Relaxed point defects in Mg2Si2As3P (C2)

Each is one defect in a periodic cell, named by the atoms that it adds and removes. Nearby atoms may have rearranged, and its site needn't be the most stable one. Unless it was free, the lattice is the bulk crystal's, which may come from another functional.

Si in place of one As atom (As17Mg12P6Si13, charge +1), relaxed in r2SCAN:
48
Lattice="-3.222 8.8274 -5.1347 3.222 8.8274 5.1347 5.5766 0 -10.2819" pbc="T T T"
Si 3.815 12.693 -11.967
As 3.297 7.358 -11.803
Mg 1.357 8.884 -11.005
As 5.466 4.197 -10.429
As 5.569 9.964 -10.162
Mg 3.68 5.955 -9.642
Mg 3.72 11.72 -9.506
As 1.789 10.178 -8.783
Si 5.65 2.996 -8.472
Si 5.991 14.639 -8.376
Si 6.03 8.667 -8.282
P 4.032 1.644 -7.795
P 4.236 7.455 -7.658
P 4.17 13.47 -7.724
Si 2.27 2.848 -7.107
Si 2.359 14.655 -7.078
Si 2.41 8.69 -7.046
As 6.561 10.228 -6.615
As 0.596 7.301 -6.55
Mg 4.661 5.742 -5.793
Mg 4.626 11.792 -5.847
Mg -1.347 8.867 -5.746
As 2.827 4.045 -5.142
As 2.79 10.023 -5.146
As 2.795 15.94 -5.149
Mg 6.9 8.762 -4.509
Mg 1.034 11.856 -4.502
Mg 0.997 5.835 -4.443
As 4.949 7.268 -3.691
As 5.01 13.205 -3.687
Si 3.226 2.817 -3.158
Si 3.171 8.759 -3.193
As -1 10.705 -3.243
Si 3.273 14.693 -3.204
P 1.304 7.625 -2.627
P 1.517 13.465 -2.612
P 1.396 1.668 -2.499
Si -0.477 2.845 -2.022
Si -0.331 14.577 -2.045
Si -0.464 8.798 -1.847
As 3.766 4.391 -1.49
As 3.738 10.215 -1.437
Mg 1.785 5.927 -0.761
Mg 1.752 11.744 -0.739
As -0.007 15.892 -0.045
Mg 4.189 8.828 0.737
As 2.229 7.263 1.422
As 2.193 13.173 1.39

Si in place of one As atom (As35Mg24P12Si25, charge -1), relaxed in r2SCAN:
96
Lattice="-6.444 -5.8849 -10.2695 8.7986 8.8274 -5.1472 8.7986 -8.8274 -5.1472" pbc="T T T"
P 9.766 -4.221 -17.97
Si 7.946 -8.913 -17.378
Si 7.953 -3.027 -17.373
As 6.148 -10.342 -16.894
As 6.153 -4.469 -16.89
Mg 4.144 -8.848 -16.094
Mg 10.203 -5.897 -16.121
Mg 4.187 -2.952 -16.115
As 8.372 -7.642 -15.429
As 2.358 -4.695 -15.414
As 8.37 -1.746 -15.426
As 2.357 1.209 -15.415
Mg 6.536 -5.892 -14.735
Mg 12.539 -2.951 -14.74
Mg 6.539 -0.003 -14.731
As 10.571 -4.477 -13.96
As 4.569 -1.527 -13.962
As 4.579 -7.401 -13.942
Si 2.755 -11.818 -13.523
Si 2.78 -5.964 -13.465
Si 8.789 -3.013 -13.479
Si 2.779 -0.075 -13.478
P 6.963 -10.102 -12.861
P 6.973 -4.211 -12.861
P 0.969 -1.273 -12.852
P 12.969 -1.281 -12.862
P 0.96 -7.156 -12.848
P 6.987 1.658 -12.845
Si 5.143 -8.913 -12.222
Si -0.848 -5.962 -12.214
Si 11.161 -5.961 -12.226
Si 5.158 -3.017 -12.229
Si 11.166 -0.076 -12.228
Si 5.164 2.848 -12.225
As 9.371 -7.419 -11.751
As 3.378 -10.378 -11.742
As -2.648 -7.405 -11.733
As 3.369 -4.467 -11.737
As 9.387 -1.538 -11.736
As 3.375 1.397 -11.738
Mg 1.423 -8.847 -10.991
Mg -4.607 -5.858 -10.965
Mg 7.401 -5.891 -10.978
Mg 1.393 -2.95 -10.971
Mg 13.412 -2.944 -10.979
Mg 7.422 -0.013 -10.969
As 5.58 -7.645 -10.281
As -0.456 -4.679 -10.268
As 11.588 -4.694 -10.282
As 5.579 -1.748 -10.283
As 11.612 1.21 -10.295
As 5.579 4.126 -10.279
Mg 3.755 -5.897 -9.58
Mg 9.738 -2.965 -9.572
Mg -2.331 -2.946 -9.589
Mg 3.744 -0.015 -9.579
Mg 15.761 0.026 -9.598
Mg 9.762 2.936 -9.59
As 1.778 -7.422 -8.823
As -4.254 -4.49 -8.778
As 7.775 -4.49 -8.827
As 1.776 -1.535 -8.811
As 13.8 -1.522 -8.829
As 7.789 1.418 -8.816
Si 5.99 -8.916 -8.335
Si -0.008 -5.966 -8.335
Si 6.011 -3.024 -8.342
Si -0.018 -0.082 -8.334
Si 12.004 -0.073 -8.349
Si 5.995 2.864 -8.333
P 10.183 -7.166 -7.745
P 4.19 -4.215 -7.709
P 10.196 -1.27 -7.718
P 4.176 1.67 -7.707
P 10.184 4.614 -7.712
Si 2.371 -3.028 -7.082
Si 8.377 -0.082 -7.092
Si 8.371 5.809 -7.083
Si 8.396 -5.933 -7.044
As 6.609 -7.43 -6.633
As 0.578 -4.477 -6.601
As 6.575 -1.517 -6.621
As 6.582 4.356 -6.601
Mg 4.687 -5.884 -5.828
Mg -1.397 -2.954 -5.843
Mg 4.619 -0.006 -5.828
Si 8.802 -4.692 -5.149
As 2.786 -1.755 -5.137
Mg 7.012 -2.965 -4.469
Mg 0.945 -0.016 -4.445
Mg 6.967 2.931 -4.448
As 5.004 -4.454 -3.667
As -1.026 -1.549 -3.678
As 5.001 1.415 -3.671
Si 3.205 -3.024 -3.185
Si 3.2 2.855 -3.188

Si in place of one As atom (As35Mg24P12Si25, atomic moments summing to 0.4 μB), relaxed in r2SCAN:
96
Lattice="-6.444 -5.8849 -10.2695 8.7986 8.8274 -5.1472 8.7986 -8.8274 -5.1472" pbc="T T T"
P 9.751 -4.247 -17.974
Si 7.9 -8.908 -17.351
Si 7.958 -3.027 -17.369
As 6.079 -10.356 -16.859
As 6.154 -4.463 -16.892
Mg 4.108 -8.746 -16.112
Mg 10.2 -5.908 -16.103
Mg 4.19 -2.943 -16.116
As 8.356 -7.638 -15.417
As 2.358 -4.686 -15.416
As 8.366 -1.751 -15.425
Mg 6.531 -5.882 -14.733
Mg 12.541 -2.956 -14.725
Mg 6.526 -0.013 -14.727
As 10.572 -4.477 -13.957
As 4.551 -1.533 -13.953
As 4.569 -7.405 -13.935
Si 2.77 -11.884 -13.46
Si 2.785 -5.945 -13.462
Si 8.79 -3.017 -13.479
Si 2.763 -0.08 -13.464
P 6.966 -10.105 -12.85
P 6.969 -4.205 -12.861
P 12.971 -1.281 -12.852
P 6.979 1.66 -12.852
P 0.973 -7.126 -12.817
P 0.931 -1.267 -12.839
Si 5.146 -8.922 -12.218
Si -0.858 -5.951 -12.208
Si 11.16 -5.966 -12.229
Si 5.157 -3.014 -12.224
Si 11.163 -0.075 -12.234
Si 5.161 2.845 -12.223
As 9.37 -7.417 -11.75
As 3.367 -10.379 -11.732
As -2.633 -7.421 -11.74
As 3.373 -4.463 -11.732
As 9.383 -1.534 -11.745
As 3.366 1.402 -11.732
Mg 1.412 -8.843 -10.973
Mg -4.606 -5.899 -10.966
Mg 7.398 -5.894 -10.993
Mg 13.426 -2.954 -10.979
Mg 1.401 -2.944 -10.971
Mg 7.421 -0.01 -10.975
As 5.576 -7.648 -10.281
As -0.433 -4.683 -10.266
As 11.59 -4.696 -10.286
As 5.586 -1.748 -10.279
As 11.587 1.204 -10.295
As 5.573 4.127 -10.284
Mg 3.748 -5.898 -9.586
Mg -2.282 -2.957 -9.569
Mg 9.741 -2.962 -9.593
Mg 3.746 -0.012 -9.577
Mg 15.758 -0.015 -9.6
Mg 9.753 2.942 -9.592
As 1.776 -7.416 -8.819
As -4.232 -4.498 -8.797
As 7.782 -4.495 -8.835
As 1.772 -1.529 -8.813
As 13.785 -1.535 -8.821
As 7.785 1.422 -8.825
Si 12.009 -0.065 -8.354
Si 5.988 -8.923 -8.339
Si -0.01 -5.964 -8.328
Si 6.007 -3.032 -8.345
Si -0.02 -0.081 -8.329
Si 5.998 2.867 -8.337
P 10.179 -1.245 -7.75
P 10.198 -7.191 -7.742
P 4.186 -4.217 -7.717
P 4.182 1.676 -7.71
P 10.218 4.619 -7.726
Si 8.383 -5.997 -7.106
Si 2.372 -3.023 -7.089
Si 8.369 -0.063 -7.099
Si 8.387 5.804 -7.099
As 6.587 -7.437 -6.619
As 0.582 -4.471 -6.602
As 6.583 -1.519 -6.624
As 6.598 4.352 -6.608
Mg 4.636 -5.897 -5.849
Mg -1.394 -2.958 -5.835
Mg 4.621 0.004 -5.833
Si 8.798 -4.783 -5.147
As 2.8 -1.753 -5.147
As 8.799 7.07 -5.147
Mg 7.043 -2.861 -4.45
Mg 0.951 -0.027 -4.463
Mg 6.964 2.939 -4.448
As 5.072 -4.47 -3.702
As -1.016 -1.541 -3.681
As 4.998 1.422 -3.67
Si 3.251 -3.022 -3.211
Si 3.194 2.858 -3.192
